Relaxed crystal structures

PrRh2H7 (Cmmm), relaxed in r2SCAN:
{"group": "Cmmm", "cell": {"a": 5.222, "b": 9.185, "c": 3.582}, "sites": [["Pr", "2a", 0, 0, 0], ["Rh", "4j", 0, 0.3166, 0.5], ["H", "2c", 0.5, 0, 0.5], ["H", "4i", 0, 0.3206, 0], ["H", "8q", 0.1785, 0.149, 0.5]]}

PrRh2P (Cmcm), relaxed in r2SCAN:
{"group": "Cmcm", "cell": {"a": 4.013, "b": 17.908, "c": 4.002}, "sites": [["Pr", "4c", 0, 0.1011, 0.25], ["Rh", "4c", 0, 0.4523, 0.25], ["Rh", "4c", 0, 0.7506, 0.25], ["P", "4c", 0, 0.3241, 0.25]]}

Pr4AsS3 (Pm-3m), relaxed in r2SCAN:
{"group": "Pm-3m", "cell": {"a": 5.884}, "sites": [["Pr", "1a", 0, 0, 0], ["Pr", "3c", 0, 0.5, 0.5], ["As", "1b", 0.5, 0.5, 0.5], ["S", "3d", 0.5, 0, 0]]}

Pr2Zn7Al (P-4m2), relaxed in r2SCAN:
{"group": "P-4m2", "cell": {"a": 4.243, "c": 10.501}, "sites": [["Pr", "2g", 0, 0.5, 0.247], ["Zn", "1a", 0, 0, 0], ["Zn", "1b", 0.5, 0.5, 0], ["Zn", "1c", 0.5, 0.5, 0.5], ["Zn", "2g", 0, 0.5, 0.6356], ["Zn", "2g", 0, 0.5, 0.8697], ["Al", "1d", 0, 0, 0.5]]}

NaPrZn7Al (Pmm2), relaxed in r2SCAN:
{"group": "Pmm2", "cell": {"a": 4.232, "b": 4.246, "c": 10.463}, "sites": [["Pr", "1b", 0, 0.5, 0.247], ["Na", "1c", 0.5, 0, 0.7537], ["Zn", "1a", 0, 0, 0.0024], ["Zn", "1d", 0.5, 0.5, 0.0033], ["Zn", "1d", 0.5, 0.5, 0.4948], ["Al", "1a", 0, 0, 0.4982], ["Zn", "1b", 0, 0.5, 0.6366], ["Zn", "1b", 0, 0.5, 0.8699], ["Zn", "1c", 0.5, 0, 0.3613], ["Zn", "1c", 0.5, 0, 0.129]]}

Pr2Zn7Al (P-4m2), relaxed in PBEsol:
{"group": "P-4m2", "cell": {"a": 4.217, "c": 10.386}, "sites": [["Pr", "2g", 0, 0.5, 0.246], ["Zn", "1a", 0, 0, 0], ["Zn", "1b", 0.5, 0.5, 0], ["Zn", "1c", 0.5, 0.5, 0.5], ["Zn", "2g", 0, 0.5, 0.6367], ["Zn", "2g", 0, 0.5, 0.8702], ["Al", "1d", 0, 0, 0.5]]}

Pr2NiSn6 (Cmmm), relaxed in r2SCAN:
{"group": "Cmmm", "cell": {"a": 4.398, "b": 23.661, "c": 4.472}, "sites": [["Pr", "4i", 0, 0.1722, 0], ["Ni", "2c", 0.5, 0, 0.5], ["Sn", "4i", 0, 0.4354, 0], ["Sn", "4j", 0, 0.0651, 0.5], ["Sn", "4j", 0, 0.2906, 0.5]]}

Pr2NiSn6 (Amm2), relaxed in r2SCAN:
{"group": "Amm2", "cell": {"a": 4.461, "b": 4.445, "c": 23.647}, "sites": [["Pr", "2a", 0, 0, 0.1729], ["Pr", "2a", 0, 0, 0.8356], ["Ni", "2b", 0.5, 0, 0.6148], ["Sn", "2b", 0.5, 0, 0.0622], ["Sn", "2a", 0, 0, 0.562], ["Sn", "2b", 0.5, 0, 0.7194], ["Sn", "2b", 0.5, 0, 0.2977], ["Sn", "2a", 0, 0, 0.4407], ["Sn", "2b", 0.5, 0, 0.9404]]}

LiPrAs (P4/nmm), relaxed in r2SCAN:
{"group": "P4/nmm", "origin": 2, "cell": {"a": 4.245, "c": 7.175}, "sites": [["Li", "2a", 0.75, 0.25, 0], ["Pr", "2c", 0.25, 0.25, 0.3402], ["As", "2c", 0.25, 0.25, 0.7732]]}

LiPrAsH (P4/nmm), relaxed in r2SCAN:
{"group": "P4/nmm", "origin": 2, "cell": {"a": 4.04, "c": 8.425}, "sites": [["Li", "2a", 0.75, 0.25, 0], ["H", "2b", 0.75, 0.25, 0.5], ["Pr", "2c", 0.25, 0.25, 0.3386], ["As", "2c", 0.25, 0.25, 0.8043]]}

LiPrGe (P4/nmm), relaxed in r2SCAN:
{"group": "P4/nmm", "origin": 2, "cell": {"a": 4.409, "c": 6.888}, "sites": [["Li", "2a", 0.75, 0.25, 0], ["Pr", "2c", 0.25, 0.25, 0.3177], ["Ge", "2c", 0.25, 0.25, 0.7678]]}

Pr4AsS3 (R-3m), no spin, relaxed in r2SCAN:
{"group": "R-3m", "cell": {"a": 4.176, "c": 40.431}, "sites": [["As", "3a", 0, 0, 0], ["S", "3b", 0, 0, 0.5], ["S", "6c", 0, 0, 0.248], ["Pr", "6c", 0, 0, 0.1268], ["Pr", "6c", 0, 0, 0.3761]]}
